Ti6BAs2 (P-62m)

This crystal was derived from Ti6BP2 (P-62m; itself a constructed crystal) by replacing P by As.

Our DFT code relaxed the cell in r2SCAN, with our DFT code's soft PAW datasets, plane waves to 500 eV, Gaussian smearing of 0.1 eV. A copy was also relaxed with the hybrid HSE06 (our DFT code), PBEsol (our DFT code) and the machine-learned potential MACE-MPA-0.

Computing times, on virtual CPUs of a shared AMD EPYC server
Method | k-points | One run
r2SCAN (our DFT code) | 6×6×10 | 75 s on 1 CPU
PBEsol (our DFT code) | 6×6×10 | 48 s on 1 CPU
r2SCAN+rVV10 (our DFT code) | 6×6×10 | 59 s on 1 CPU
OFR2 (VASP) | 6×6×10 | not given
HSE06 (our DFT code) | 6×6×10 | 76 s on 8 CPUs
MACE-MPA-0 | n/a | under 1 s on 1 CPU
One run is the wall time to compute the 9-atom cell from scratch, at fixed geometry with those k-points, plus any analysis of its bands, orbitals and charges, which differs between methods.

HSE06 tends to make a metal's bands too wide and its moments too large, so a GGA is often nearer to measurement. The density of states is a broadened average over interpolated bands, and can be 20% or more from the value at the Fermi level itself.

Hexagonal, P-62m (No. 189), with a = 6.691 Å, c = 3.430 Å
B 1a (0, 0, 0)
As 2d (1/3, 2/3, 1/2)
Ti 3f (0, 0.3968, 0), 3g (0, 0.7653, 1/2)

Property | r2SCAN | HSE06 | PBEsol | MACE-MPA-0
Formation energy (eV/atom) | −0.898 | −0.931 | −0.868 | −0.770
Volume per atom (Å³) | 14.78 | 14.59 | 14.41 | 14.86
Bulk modulus (GPa) | n/a | 162 | 161 | 167
Density of states at E_F (states/eV per atom) | 0.37 | 0.25 | 0.39 | n/a
Shear modulus (GPa) | n/a | 113 | 107 | 87
Debye temperature from elasticity (K) | n/a | 601 | 584 | 533
Highest phonon at Γ (cm⁻¹) | n/a | 617 | 605 | 391

It has no band gap in r2SCAN, and the states at the Fermi level are mainly Ti d. It has none in HSE06 either.

At 0 K, r2SCAN finds no imaginary vibration in a supercell of 144 atoms.